Relaxed point defects in S2PBrZn4 (I-4)

Each is one defect in a periodic cell, named by the atoms that it adds and removes. Nearby atoms may have rearranged, and its site needn't be the most stable one. Unless it was free, the lattice is the bulk crystal's, which may come from another functional.

One interstitial P atom (Br6P7S12Zn24, charge +3), loosely relaxed in r2SCAN:
49
Lattice="2.7735 -8.3206 -5.5255 2.7735 8.3206 -5.5255 8.3206 -2.7735 5.5255" pbc="T T T"
Br 8.31 -0.032 -8.291
S 5.538 -2.732 -8.195
Zn 4.626 1.165 -7.102
Zn 4.34 -4.013 -6.682
Zn 6.8 -1.501 -6.671
P 5.536 -5.545 -5.53
S 2.776 -2.772 -5.507
S 8.331 -2.834 -5.484
P 5.506 -0.054 -5.467
P 5.56 5.464 -5.479
Zn 9.634 -1.229 -4.402
Zn 7.04 1.222 -4.419
Zn 4.053 -6.762 -4.332
Zn 6.914 -4.269 -4.251
Zn 12.733 -4.295 -4.246
Zn 4.078 -1.332 -4.232
Zn 4.052 4.443 -4.159
S 8.321 -0.002 -2.883
S 2.78 -5.536 -2.806
Br 11.096 -2.805 -2.819
S 8.248 -5.425 -2.732
Br 5.563 -2.747 -2.683
Br 5.552 2.71 -2.746
S 8.318 5.409 -2.73
S 2.859 -0.129 -2.647
Zn 9.332 1.749 -1.918
Zn 7.088 -6.837 -1.289
Zn 6.91 4.256 -1.334
Zn 9.445 -9.951 -1.175
Zn 3.978 -4.311 -1.22
Zn 9.567 -4.303 -1.184
Zn 3.96 1.275 -1.183
Zn 1.611 -1.298 -1.087
Zn 7.218 -1.127 -1.123
P 8.332 -8.314 -0.079
S 5.549 -5.578 -0.046
P 8.315 -2.798 -0.021
S 5.494 -0.013 0.026
P 8.428 2.688 0.092
S 10.868 0.062 0.327
P 8.869 0.545 0.327
Zn 9.875 -7.175 1.118
Zn 6.763 -3.989 1.122
Zn 6.446 1.676 1.208
Zn 4.262 -1.624 1.28
Zn 9.878 -1.96 1.352
Br 8.416 -5.477 2.683
Br 8.192 0.123 2.798
S 8.324 -2.783 5.512

One interstitial P atom (Br6P7S12Zn24, charge -1), loosely relaxed in r2SCAN:
49
Lattice="2.7735 -8.3206 -5.5255 2.7735 8.3206 -5.5255 8.3206 -2.7735 5.5255" pbc="T T T"
Br 8.298 0.009 -8.288
S 5.526 -2.764 -8.191
Zn 4.468 1.844 -6.874
Zn 4.311 -4.217 -6.801
Zn 6.689 -1.473 -6.626
P 5.656 -5.759 -5.798
P 5.794 0.419 -5.663
P 10.982 -0.062 -5.565
S 8.274 -2.767 -5.503
P 5.578 5.504 -5.42
S 13.674 -2.733 -5.263
Zn 7.017 -4.483 -4.475
Zn 4.122 -6.73 -4.419
Zn 9.512 -1.213 -4.273
Zn 7.301 1.505 -4.332
Zn 4.07 4.34 -4.186
Zn 12.468 -4.367 -4.123
P 4.342 0.241 -4.077
Zn 3.213 -1.639 -3.949
S 8.276 -5.612 -2.87
S 2.912 -5.36 -2.931
Br 5.65 -2.897 -2.85
S 8.278 0.068 -2.781
Br 10.98 2.683 -2.823
Br 5.792 2.996 -2.751
Br 11.109 -2.68 -2.671
S 1.928 -0.227 -2.509
Zn 3.866 0.9 -1.703
Zn 9.417 -4.326 -1.33
Zn 4.062 -4.165 -1.257
Zn 7.119 -1.268 -1.252
Zn 9.574 -9.771 -1.23
Zn 7.112 -6.791 -1.249
Zn 9.472 1.355 -1.235
Zn 7.177 4.393 -1.199
Zn 1.306 -1.374 -0.74
S 10.948 -5.723 -0.165
S 5.732 -5.323 -0.062
P 8.496 -2.673 -0.085
S 5.491 -0.045 -0.124
S 11.156 0.209 -0.13
P 8.278 2.816 0.04
Zn 10.466 -1.842 0.82
Zn 9.701 -7.188 1.144
Zn 6.771 1.485 1.127
Zn 7.039 -3.823 1.232
Zn 4.338 -1.547 1.217
Br 8.243 0.012 2.696
S 5.646 -2.721 2.75

One interstitial P atom (Br6P7S12Zn24, charge -3), loosely relaxed in r2SCAN:
49
Lattice="2.7735 -8.3206 -5.5255 2.7735 8.3206 -5.5255 8.3206 -2.7735 5.5255" pbc="T T T"
S 5.447 -2.912 -8.196
S 5.578 2.748 -8.213
Br 7.61 -0.176 -8.035
Zn 4.426 1.454 -6.656
Zn 4.388 -4.147 -6.542
Zn 6.531 -1.681 -6.529
S 8.342 -2.866 -5.528
S 13.733 -2.82 -5.49
S 2.846 2.792 -5.491
P 5.627 -5.659 -5.375
S 2.885 -2.765 -5.333
P 5.484 -0.06 -5.286
Zn 9.709 -1.256 -4.528
Zn 7.186 1.165 -4.372
Zn 4.013 -6.936 -4.273
Zn 12.594 -4.426 -4.292
Zn 7.271 -4.564 -4.185
Zn 4.082 4.387 -4.224
Zn 4.033 -1.213 -3.989
P 7.568 -7.705 -3.494
S 8.563 -0.022 -2.908
Br 5.577 -2.969 -2.821
Br 5.561 2.77 -2.799
S 8.277 5.406 -2.847
Br 11.259 -2.692 -2.724
S 2.612 -0.015 -2.663
S 8.684 -5.063 -2.495
Zn 8.848 -9.091 -2.108
Zn 7.397 -1.449 -1.538
Zn 7.371 -6.681 -1.393
Zn 3.996 -4.29 -1.158
Zn 3.966 1.192 -1.2
Zn 9.581 1.255 -1.218
Zn 7.195 4.223 -1.228
Zn 1.449 -1.253 -1.04
Zn 9.786 -4.041 -0.888
S 5.674 -0.264 -0.779
S 5.618 -5.572 -0.072
P 8.442 -8.261 -0.016
P 2.786 -2.761 0.024
P 8.274 2.645 0.035
P 8.375 -2.624 0.141
Zn 6.607 1.325 0.909
Zn 4.307 -1.37 1.039
Zn 6.82 -3.973 1.151
Zn 9.904 -7.161 1.284
Zn 9.844 -1.41 1.353
Br 8.338 -5.564 2.752
Br 8.513 0.037 2.905

One interstitial P atom (Br6P7S12Zn24, charge +2, atomic moments summing to 0.6 μB), loosely relaxed in r2SCAN:
49
Lattice="2.7735 -8.3206 -5.5255 2.7735 8.3206 -5.5255 8.3206 -2.7735 5.5255" pbc="T T T"
S 5.519 0.035 -10.905
S 5.525 -2.807 -8.17
Br 8.329 0.005 -8.163
S 5.478 2.814 -8.19
Zn 4.218 1.48 -6.789
Zn 6.732 -1.519 -6.673
Zn 4.333 -4.078 -6.63
S 8.292 -3.031 -5.658
P 5.381 -0.022 -5.579
S 2.774 -2.754 -5.499
P 5.513 -5.591 -5.421
P 5.571 5.587 -5.418
P 10.982 0.084 -5.317
S 2.743 2.807 -5.206
Zn 6.877 1.322 -4.553
Zn 9.473 -1.51 -4.52
Zn 4.029 -6.742 -4.152
Zn 6.983 -4.371 -4.2
Zn 12.704 -4.331 -4.176
Zn 4.06 -1.268 -4.192
Zn 4.129 4.443 -4.121
S 7.956 -0.262 -3.238
Zn 9.941 0.842 -3.106
Br 11 -2.78 -2.805
S 8.322 -5.531 -2.676
Br 5.546 -2.784 -2.715
Br 5.575 2.691 -2.728
S 2.833 -0.045 -2.617
S 8.335 5.573 -2.615
Zn 7.173 4.062 -1.293
Zn 7.062 -6.755 -1.151
Zn 3.972 -4.17 -1.217
Zn 9.515 -4.265 -1.144
Zn 3.994 1.255 -1.078
Zn 9.481 -9.804 -1.006
Zn 1.604 -1.17 -1.015
Zn 7.443 -0.909 -1.025
P 9.326 0.856 -0.627
S 5.519 -5.449 0.02
P 8.358 -2.705 0.039
S 5.601 0.029 0.097
P 8.455 2.663 0.149
Zn 9.937 -7.067 1.239
Zn 6.75 -3.816 1.207
Zn 4.325 -1.539 1.319
Zn 6.795 1.519 1.399
Zn 9.792 -1.696 1.48
Br 8.376 -5.347 2.708
Br 8.251 -0.032 2.95

One interstitial P atom (Br6P7S12Zn24, charge -2, atomic moments summing to 0.6 μB), loosely relaxed in r2SCAN:
49
Lattice="2.7735 -8.3206 -5.5255 2.7735 8.3206 -5.5255 8.3206 -2.7735 5.5255" pbc="T T T"
S 5.525 2.77 -8.266
S 5.484 -2.876 -8.222
Br 7.745 -0.086 -8.047
Zn 4.384 1.476 -6.699
Zn 4.446 -4.117 -6.552
Zn 6.562 -1.614 -6.604
S 8.335 -2.813 -5.552
S 13.784 -2.749 -5.522
S 2.807 2.767 -5.496
P 5.518 5.527 -5.505
P 5.653 -5.652 -5.375
S 2.865 -2.778 -5.399
P 5.463 -0.042 -5.359
Zn 9.655 -1.221 -4.473
Zn 7.126 1.175 -4.382
Zn 4.022 -6.874 -4.266
Zn 12.684 -4.358 -4.333
Zn 7.196 -4.413 -4.242
Zn 4.062 4.333 -4.238
Zn 9.633 -6.63 -4.072
Zn 4.017 -1.214 -4.075
P 7.837 -7.889 -3.584
S 8.472 -0.006 -2.871
Br 5.569 -2.91 -2.824
Br 11.207 -2.703 -2.76
Br 5.568 2.745 -2.774
Br 11.11 2.72 -2.777
S 8.306 5.27 -2.825
S 2.647 -0.025 -2.69
S 8.563 -5.071 -2.538
Zn 8.967 -9.291 -2.044
Zn 7.243 -6.724 -1.445
Zn 7.323 -1.373 -1.415
Zn 3.959 -4.285 -1.209
Zn 3.973 1.217 -1.229
Zn 9.55 1.234 -1.199
Zn 7.15 4.188 -1.176
Zn 1.485 -1.225 -1.055
Zn 9.774 -4.05 -0.953
S 5.522 -0.32 -0.621
P 8.352 -8.27 -0.088
S 5.578 -5.58 -0.104
P 8.363 -2.664 0.128
P 8.34 2.695 0.072
Zn 6.859 -4.063 1.138
Zn 4.346 -1.611 1.127
Zn 9.848 -7.154 1.201
Zn 9.842 -1.465 1.337
Br 8.579 0.008 2.951

One interstitial Zn atom (Br6P6S12Zn25, charge +2), relaxed in r2SCAN:
49
Lattice="2.7735 -8.3206 -5.5255 2.7735 8.3206 -5.5255 8.3206 -2.7735 5.5255" pbc="T T T"
S 5.501 -2.794 -8.328
Br 8.296 -0.047 -8.298
Zn 4.431 1.414 -6.854
Zn 6.813 -1.469 -6.687
Zn 4.373 -3.991 -6.585
P 11.074 -0.021 -5.553
P 5.565 -5.576 -5.515
S 8.309 -2.814 -5.524
P 5.503 -0.04 -5.507
Zn 7.054 1.195 -4.382
Zn 4.036 -6.748 -4.303
Zn 7.029 -4.352 -4.282
Zn 12.555 -4.166 -4.33
Zn 4.027 -1.257 -4.264
Zn 9.574 -1.218 -4.345
Zn 4.214 4.303 -4.291
S 8.308 -5.555 -2.769
S 2.758 -5.541 -2.783
Br 5.554 -2.788 -2.775
Br 11.082 -2.774 -2.77
S 8.276 -0.035 -2.82
S 8.314 5.483 -2.772
S 2.771 -0.04 -2.741
Br 5.569 2.747 -2.744
Zn 9.503 1.306 -1.45
Zn 7.095 -6.853 -1.26
Zn 7.028 4.304 -1.281
Zn 3.993 -4.299 -1.239
Zn 9.501 -4.32 -1.208
Zn 1.551 -1.295 -1.207
Zn 7.096 -1.277 -1.239
Zn 3.96 1.23 -1.209
Zn 9.416 -9.948 -1.149
S 5.54 -5.581 -0.044
S 11.068 -5.546 0.019
P 2.815 -2.773 -0.029
P 8.281 -2.803 -0.036
S 5.532 -0.029 -0.02
S 11.045 0.004 0.03
P 8.318 2.754 -0.03
Zn 6.658 1.598 1.142
Zn 9.817 -7.154 1.174
Zn 6.79 -4.028 1.177
Zn 9.852 -1.75 1.186
Zn 4.291 -1.58 1.232
Zn 9.666 1.406 1.326
Br 8.325 -5.561 2.741
Br 8.298 -0.013 2.79
S 8.328 -2.758 5.503

One interstitial Zn atom (Br6P6S12Zn25, charge +1, atomic moments summing to 0.6 μB), relaxed in r2SCAN:
49
Lattice="2.7735 -8.3206 -5.5255 2.7735 8.3206 -5.5255 8.3206 -2.7735 5.5255" pbc="T T T"
S 5.577 -2.758 -8.293
Zn 4.449 1.455 -6.857
Zn 4.353 -4.017 -6.666
Zn 6.823 -1.485 -6.698
P 5.562 -5.578 -5.557
S 2.845 2.749 -5.645
S 8.316 -2.815 -5.501
P 5.542 -0.023 -5.534
P 11.031 -0.031 -5.488
Zn 7.069 1.202 -4.372
Zn 4.048 -6.765 -4.346
Zn 7.019 -4.363 -4.298
Zn 12.587 -4.242 -4.306
Zn 4.028 -1.223 -4.322
Zn 9.53 -1.217 -4.282
Zn 4.147 4.321 -4.337
Br 5.553 -8.337 -2.782
S 8.298 -5.558 -2.758
S 2.812 -5.541 -2.818
Br 5.554 -2.773 -2.794
Br 11.092 -2.802 -2.778
S 2.759 -0.005 -2.793
S 8.258 -0.011 -2.769
Br 5.549 2.753 -2.782
S 8.281 5.48 -2.766
Zn 9.556 1.283 -1.388
Zn 4.001 -4.282 -1.256
Zn 3.972 1.236 -1.253
Zn 7.094 -6.85 -1.225
Zn 9.515 -4.296 -1.218
Zn 1.559 -1.267 -1.24
Zn 7.088 -1.283 -1.216
Zn 7.039 4.275 -1.25
Zn 9.383 -9.943 -1.118
P 2.801 -2.765 -0.051
S 11.073 -5.558 -0.003
S 5.544 -5.549 -0.03
P 8.314 -2.778 -0.014
S 5.523 -0.018 -0.018
P 8.328 2.744 -0.021
S 11.091 5.53 -0.009
Zn 9.822 -7.16 1.179
Zn 6.801 -3.989 1.191
Zn 4.28 -1.584 1.222
Zn 9.859 -1.597 1.163
Zn 6.697 1.576 1.178
Zn 9.605 1.27 1.414
Br 8.329 -5.543 2.731
Br 8.073 -0.141 2.945

Br in place of one Zn atom (Br7P6S12Zn23, charge +1), relaxed in r2SCAN:
48
Lattice="2.7735 -8.3206 -5.5255 2.7735 8.3206 -5.5255 8.3206 -2.7735 5.5255" pbc="T T T"
S 5.58 -2.715 -8.32
Br 8.468 -0.106 -8.152
Zn 4.281 -3.914 -6.868
Zn 6.82 -1.473 -6.754
Zn 4.375 1.558 -6.711
P 5.612 -5.41 -5.687
P 5.571 0.009 -5.55
S 2.775 -2.767 -5.527
S 8.29 -2.829 -5.495
P 11.146 -0.053 -5.479
S 8.373 2.74 -5.476
P 5.546 5.578 -5.467
Br 3.9 -6.494 -4.661
Zn 4.054 -1.182 -4.352
Zn 12.558 -4.365 -4.304
Zn 9.589 -1.238 -4.305
Zn 7.072 1.179 -4.308
Zn 4.023 4.338 -4.318
Zn 7.08 -4.322 -4.184
Br 5.562 -2.773 -2.761
Br 11.133 -2.777 -2.763
S 2.781 -0.008 -2.769
S 8.321 -0.02 -2.761
Br 11.076 2.73 -2.804
S 8.277 5.477 -2.795
S 8.308 -5.585 -2.721
Br 5.498 2.759 -2.735
S 2.723 -5.246 -2.542
Zn 9.426 -9.888 -1.272
Zn 1.602 -1.389 -1.33
Zn 7.137 -6.889 -1.168
Zn 9.524 -4.269 -1.215
Zn 7.133 -1.265 -1.205
Zn 4.041 1.178 -1.237
Zn 9.524 1.247 -1.223
Zn 7.086 4.255 -1.217
Zn 4.103 -4.223 -1.037
S 10.954 5.283 -0.281
P 8.328 -2.772 0.015
S 5.549 -0.011 0.03
S 11.083 0.007 0.011
P 8.296 2.741 -0.014
Zn 9.828 -7.088 1.226
Zn 6.846 -3.994 1.237
Zn 9.834 -1.56 1.221
Zn 4.258 -1.531 1.295
Zn 6.805 1.564 1.251
Br 8.328 0.008 2.786

Br in place of one Zn atom (Br7P6S12Zn23, charge -1), loosely relaxed in r2SCAN:
48
Lattice="2.7735 -8.3206 -5.5255 2.7735 8.3206 -5.5255 8.3206 -2.7735 5.5255" pbc="T T T"
S 5.553 -2.632 -8.389
Br 8.435 -0.101 -8.183
S 5.183 2.837 -7.957
Zn 4.385 -3.913 -6.908
Zn 6.778 -1.437 -6.791
Zn 4.17 1.431 -6.557
P 5.924 -5.308 -5.896
S 8.418 -2.65 -5.565
S 2.803 -2.843 -5.545
P 5.514 -0.061 -5.476
S 8.293 2.735 -5.535
Zn 12.585 -4.324 -4.477
Zn 7.281 -4.238 -4.38
Br 4.442 -5.855 -4.327
Zn 4.048 -1.315 -4.277
Zn 9.67 -1.144 -4.28
Zn 7.065 1.156 -4.328
Zn 4.005 4.377 -4.342
S 8.293 -5.571 -2.777
Br 5.593 -2.845 -2.77
S 2.745 -0.101 -2.766
Br 11.01 2.726 -2.779
Br 5.571 2.765 -2.823
Br 11.049 -2.811 -2.745
S 8.31 -0.034 -2.748
Zn 4.031 1.118 -1.297
Zn 9.51 -9.906 -1.183
Zn 7.088 -6.861 -1.215
Zn 9.537 -4.335 -1.208
Zn 7.114 -1.35 -1.233
Zn 1.468 -1.325 -1.203
Zn 9.486 1.24 -1.191
Zn 7.125 4.295 -1.239
Zn 3.866 -4.348 -1.132
S 11.043 5.483 -0.102
P 8.381 -8.304 -0.011
P 8.31 -2.844 0.011
P 2.77 -2.742 0.023
S 5.539 -0.081 0.001
P 8.239 2.734 -0.006
S 10.968 -0.01 0.15
Zn 6.799 -4.048 1.229
Zn 6.763 1.512 1.211
Zn 9.918 -7.227 1.255
Zn 4.221 -1.57 1.298
Zn 9.755 -1.628 1.288
S 5.549 -2.805 2.733
Br 8.328 0.014 2.799

Br in place of one Zn atom (Br7P6S12Zn23, charge -3), loosely relaxed in r2SCAN:
48
Lattice="2.7735 -8.3206 -5.5255 2.7735 8.3206 -5.5255 8.3206 -2.7735 5.5255" pbc="T T T"
S 5.483 -2.823 -8.152
S 5.603 2.736 -8.145
Zn 6.728 -1.371 -6.76
Zn 4.347 1.64 -6.645
Zn 4.753 -4.081 -6.281
Br 3.388 -6.242 -5.866
S 8.472 -2.477 -5.576
P 5.458 5.591 -5.502
S 2.948 -2.765 -5.37
P 5.499 0.051 -5.441
P 6.132 -5.481 -5.157
Zn 7.895 -4.379 -4.504
Zn 7.056 1.256 -4.289
Zn 3.953 4.414 -4.275
Zn 9.633 -0.99 -4.227
Zn 12.36 -4.629 -4.143
Zn 4.051 -1.14 -4.133
Br 11.014 2.603 -2.892
Br 5.528 -8.277 -2.755
Br 5.579 2.864 -2.842
Br 5.52 -2.756 -2.718
Br 11.111 -2.731 -2.706
S 8.257 0.025 -2.689
S 2.656 0.093 -2.717
S 8.498 -5.586 -2.587
Zn 7.193 4.475 -1.279
Zn 7.071 -6.809 -1.213
Zn 3.895 -4.241 -1.17
Zn 7.086 -1.394 -1.219
Zn 1.463 -1.239 -1.184
Zn 3.892 1.34 -1.184
Zn 9.427 1.411 -1.182
Zn 9.508 -9.924 -1.094
Zn 9.707 -4.375 -1.079
S 10.568 4.807 -0.307
S 5.416 -0.148 -0.152
P 8.354 -8.271 -0.004
S 5.532 -5.513 0.012
P 8.38 -2.852 -0.024
S 11.009 0.088 0.019
P 8.001 2.781 0
Zn 6.473 1.485 1.054
Zn 10.105 -7.352 1.154
Zn 6.867 -4.011 1.237
Zn 4.153 -1.519 1.245
Zn 9.72 -1.486 1.209
Br 8.126 0.085 2.262
S 5.558 -2.69 2.642

Br in place of one Zn atom (Br7P6S12Zn23, charge -2, atomic moments summing to 0.6 μB), loosely relaxed in r2SCAN:
48
Lattice="2.7735 -8.3206 -5.5255 2.7735 8.3206 -5.5255 8.3206 -2.7735 5.5255" pbc="T T T"
S 5.465 -2.635 -8.373
S 5.476 2.683 -8.01
Zn 6.758 -1.402 -6.814
Zn 4.56 -3.878 -6.61
Zn 4.232 1.541 -6.553
P 6.516 -4.995 -6.059
S 8.424 -2.507 -5.493
P 5.507 -0.031 -5.467
S 8.343 2.739 -5.517
P 5.465 5.584 -5.535
S 2.862 -2.758 -5.447
Br 4.031 -6.055 -5.338
Zn 12.387 -4.438 -4.397
Zn 7.09 1.16 -4.34
Zn 3.953 4.403 -4.319
Zn 7.348 -4.168 -4.167
Zn 4.029 -1.178 -4.194
Zn 9.713 -1.059 -4.236
Br 5.673 2.796 -3.034
Br 11 2.658 -2.817
S 8.19 5.503 -2.816
Br 5.588 -8.245 -2.749
S 8.373 -5.552 -2.671
Br 5.551 -2.852 -2.735
Br 11.031 -2.764 -2.69
S 2.668 -0.008 -2.699
S 8.283 -0.033 -2.714
Zn 9.409 -9.94 -1.249
Zn 7.135 -6.855 -1.178
Zn 1.359 -1.358 -1.242
Zn 7.078 -1.345 -1.189
Zn 3.951 1.201 -1.211
Zn 9.444 1.321 -1.211
Zn 6.956 4.317 -1.227
Zn 3.86 -4.355 -1.071
Zn 9.584 -4.309 -1.108
S 10.78 5.247 -0.18
P 8.447 -8.295 0.008
S 5.446 -0.105 -0.01
P 8.073 2.721 -0.042
P 8.294 -2.827 0.058
S 10.949 0.038 0.098
Zn 10.25 -7.477 1.134
Zn 6.662 1.475 1.203
Zn 6.784 -4.037 1.287
Zn 4.115 -1.554 1.287
Zn 9.715 -1.536 1.299
Br 8.164 -0.002 2.658

S in place of one Zn atom (Br6P6S13Zn23, charge +2), loosely relaxed in r2SCAN:
48
Lattice="2.7735 -8.3206 -5.5255 2.7735 8.3206 -5.5255 8.3206 -2.7735 5.5255" pbc="T T T"
S 5.579 -2.803 -8.272
Br 8.568 -0.321 -8.099
Zn 4.159 -3.953 -6.864
Zn 4.369 1.474 -6.797
Zn 6.806 -1.546 -6.711
P 5.588 0.009 -5.567
S 2.82 2.767 -5.6
S 2.824 -8.193 -5.518
P 5.338 -5.521 -5.527
S 8.256 -2.899 -5.458
P 11.084 -0.049 -5.461
S 8.349 2.746 -5.519
P 5.564 5.503 -5.528
Zn 4.034 -1.133 -4.356
S 4.104 -6.685 -4.31
Zn 9.523 -1.258 -4.295
Zn 7.067 1.197 -4.309
Zn 4.04 4.295 -4.316
Zn 6.975 -4.336 -4.154
Zn 12.615 -4.32 -4.225
S 2.852 -5.428 -2.89
Br 11.112 -2.778 -2.772
Br 5.522 -2.73 -2.783
S 2.749 0.042 -2.779
S 8.313 0.014 -2.757
S 8.372 5.464 -2.752
S 8.267 -5.605 -2.75
Br 5.461 2.753 -2.678
Zn 9.474 -9.766 -1.289
Zn 9.455 -4.251 -1.262
Zn 1.648 -1.299 -1.262
Zn 7.104 -6.905 -1.19
Zn 4.109 -4.269 -1.187
Zn 7.095 -1.197 -1.205
Zn 3.958 1.197 -1.196
Zn 9.548 1.274 -1.24
Zn 7.098 4.262 -1.204
S 11.055 -5.476 -0.031
P 8.292 -2.739 -0.029
S 5.52 0.04 0.04
P 8.39 2.806 -0.005
Zn 9.765 -7.012 1.126
Zn 9.842 -1.551 1.131
Zn 6.857 -4.005 1.203
Zn 4.355 -1.634 1.239
Zn 6.83 1.634 1.207
Br 8.313 0.014 2.73
Br 8.365 -5.518 2.772

S in place of one Zn atom (Br6P6S13Zn23, charge +1, atomic moments summing to 0.7 μB), loosely relaxed in r2SCAN:
48
Lattice="2.7735 -8.3206 -5.5255 2.7735 8.3206 -5.5255 8.3206 -2.7735 5.5255" pbc="T T T"
S 5.563 -2.811 -8.289
Br 8.544 -0.299 -8.118
Zn 4.2 -3.94 -6.816
Zn 4.409 1.513 -6.818
Zn 6.799 -1.55 -6.745
P 5.597 0.018 -5.588
S 2.827 2.757 -5.605
S 8.31 -2.839 -5.487
P 11.136 -0.071 -5.519
P 5.54 5.507 -5.537
P 5.401 -5.398 -5.436
Zn 12.615 -4.402 -4.326
Zn 9.587 -1.233 -4.306
Zn 4.038 -1.097 -4.347
Zn 7.077 1.195 -4.318
Zn 4.046 4.291 -4.311
S 4.1 -6.472 -4.177
Zn 7.05 -4.266 -4.186
S 2.904 -5.29 -2.867
Br 11.151 -2.761 -2.792
Br 5.547 -2.693 -2.762
S 2.75 0.033 -2.75
S 8.317 -0.006 -2.773
S 8.315 5.43 -2.789
S 8.284 -5.562 -2.742
Br 5.438 2.73 -2.679
Zn 9.482 -4.194 -1.273
Zn 1.566 -1.331 -1.264
Zn 9.479 -9.927 -1.247
Zn 7.137 -6.918 -1.224
Zn 7.084 -1.195 -1.199
Zn 9.527 1.24 -1.225
Zn 7.095 4.222 -1.213
Zn 4.14 -4.229 -1.118
Zn 3.859 1.237 -1.102
S 11.013 5.387 -0.145
S 5.609 -5.592 -0.002
S 11.058 -5.434 -0.036
P 8.3 -2.718 -0.009
S 5.48 0.02 0.043
P 8.311 2.72 0.005
Zn 9.778 -7.005 1.081
Zn 6.869 -4.007 1.211
Zn 4.294 -1.641 1.234
Zn 9.851 -1.539 1.178
Zn 6.79 1.567 1.245
Br 8.337 -5.594 2.721
Br 8.328 0.004 2.78

P in place of one Br atom (Br5P7S12Zn24, charge -2), relaxed in r2SCAN:
48
Lattice="2.7735 -8.3206 -5.5255 2.7735 8.3206 -5.5255 8.3206 -2.7735 5.5255" pbc="T T T"
S 5.544 0 -11.043
S 5.569 -2.786 -8.294
Br 8.326 -0.005 -8.285
S 5.536 2.778 -8.272
Zn 4.388 -4.028 -6.728
Zn 6.736 -1.558 -6.699
Zn 4.34 1.494 -6.7
P 5.543 -5.594 -5.536
S 2.773 -2.776 -5.521
S 8.346 -2.796 -5.53
P 5.596 0.006 -5.508
P 11.086 -0.005 -5.525
S 2.788 2.788 -5.525
S 8.307 2.75 -5.545
P 5.51 5.553 -5.501
Zn 7.053 -4.352 -4.363
Zn 4.033 -6.747 -4.294
Zn 12.638 -4.401 -4.322
Zn 9.523 -1.183 -4.326
Zn 4.024 -1.148 -4.327
Zn 6.81 1.406 -4.082
Zn 4.296 4.142 -4.088
S 8.318 -5.551 -2.773
Br 5.545 -2.773 -2.772
Br 11.095 -2.777 -2.763
S 2.771 0.028 -2.76
S 8.302 0.014 -2.77
P 5.548 2.767 -2.76
S 8.329 5.529 -2.764
Zn 6.936 4.029 -1.456
Zn 4.17 1.518 -1.441
Zn 9.497 -9.859 -1.214
Zn 7.095 -6.814 -1.222
Zn 3.97 -4.261 -1.173
Zn 9.518 -4.286 -1.22
Zn 1.611 -1.234 -1.213
Zn 7.117 -1.228 -1.209
Zn 9.499 1.227 -1.178
P 8.312 -2.774 -0.008
S 5.535 0.013 -0.007
P 8.32 2.804 -0.025
Zn 9.819 -7.117 1.226
Zn 6.773 -3.986 1.176
Zn 4.326 -1.596 1.175
Zn 9.866 -1.576 1.176
Zn 6.826 1.569 1.174
Br 8.327 -5.541 2.746
Br 8.326 -0.003 2.761

P in place of one Br atom (Br5P7S12Zn24, charge -1, atomic moments summing to 0.6 μB), loosely relaxed in r2SCAN:
48
Lattice="2.7735 -8.3206 -5.5255 2.7735 8.3206 -5.5255 8.3206 -2.7735 5.5255" pbc="T T T"
S 5.531 -2.743 -8.287
Zn 4.381 -4.026 -6.725
Zn 6.737 -1.519 -6.707
Zn 4.329 1.496 -6.729
P 5.581 -5.582 -5.561
S 2.78 -2.773 -5.524
S 8.322 -2.784 -5.538
P 5.583 0.039 -5.492
S 8.297 2.744 -5.506
S 2.797 2.786 -5.502
P 5.545 5.498 -5.478
Zn 4.054 -6.766 -4.326
Zn 12.599 -4.358 -4.342
Zn 7.056 -4.34 -4.332
Zn 4.019 -1.154 -4.335
Zn 9.541 -1.192 -4.338
Zn 6.885 1.358 -4.059
Zn 4.208 4.185 -4.066
Br 5.547 -8.321 -2.765
S 2.782 -5.561 -2.775
S 8.315 -5.556 -2.762
Br 5.534 -2.769 -2.771
Br 11.091 -2.773 -2.763
S 8.335 -0.015 -2.755
P 5.568 2.779 -2.763
S 2.748 -0.02 -2.747
Zn 4.132 1.45 -1.475
Zn 6.95 4.12 -1.464
Zn 9.512 -9.838 -1.218
Zn 7.092 -6.812 -1.208
Zn 3.993 -4.295 -1.206
Zn 9.52 -4.286 -1.218
Zn 1.594 -1.282 -1.186
Zn 7.117 -1.239 -1.209
Zn 9.507 1.231 -1.171
P 8.32 -8.32 0
P 8.318 -2.773 -0.008
S 5.527 0.022 -0.034
P 8.28 2.795 -0.042
Zn 9.827 -7.113 1.223
Zn 6.794 -3.988 1.182
Zn 4.327 -1.58 1.175
Zn 9.858 -1.583 1.19
Zn 6.807 1.556 1.192
Br 8.331 -5.546 2.767
S 5.57 -2.775 2.755
Br 8.332 0.009 2.754
S 8.321 -2.782 5.517

P in place of one Zn atom (Br6P7S12Zn23, charge +3), loosely relaxed in r2SCAN:
48
Lattice="2.7735 -8.3206 -5.5255 2.7735 8.3206 -5.5255 8.3206 -2.7735 5.5255" pbc="T T T"
S 5.558 -2.896 -8.223
Zn 4.18 -4.072 -6.761
Zn 4.311 1.393 -6.746
Zn 6.639 -1.653 -6.612
S 2.83 2.762 -5.594
P 5.456 -5.616 -5.463
S 8.267 -2.854 -5.495
P 5.591 0.004 -5.516
P 10.997 -0.032 -5.517
S 8.334 2.788 -5.478
P 5.542 5.49 -5.518
S 2.939 -8.111 -5.368
P 4.074 -6.757 -4.317
Zn 4.048 -1.164 -4.31
Zn 9.487 -1.238 -4.293
Zn 7.072 1.213 -4.282
Zn 4.061 4.257 -4.286
Zn 7.009 -4.319 -4.17
Zn 12.514 -4.45 -4.091
S 2.925 -5.635 -2.971
Br 5.407 -8.106 -2.914
S 8.328 -5.561 -2.765
Br 5.531 -2.761 -2.765
Br 11.115 -2.764 -2.777
S 2.76 0.039 -2.786
S 8.325 0.023 -2.749
Br 5.502 2.753 -2.689
S 8.316 5.536 -2.746
Zn 9.433 -9.657 -1.366
Zn 1.704 -1.337 -1.314
Zn 7.144 -6.721 -1.155
Zn 4.102 -4.254 -1.184
Zn 9.508 -4.242 -1.243
Zn 7.144 -1.221 -1.209
Zn 3.998 1.182 -1.233
Zn 9.577 1.271 -1.238
Zn 7.1 4.271 -1.205
S 11.086 -5.509 -0.008
P 8.314 -2.758 -0.01
S 5.558 0.028 0.01
P 8.395 2.803 -0.032
Zn 9.744 -7.038 1.065
Zn 4.411 -1.668 1.09
Zn 9.861 -1.56 1.132
Zn 6.852 -3.963 1.241
Zn 6.846 1.624 1.178
Br 8.323 0.004 2.747
Br 8.393 -5.538 2.762
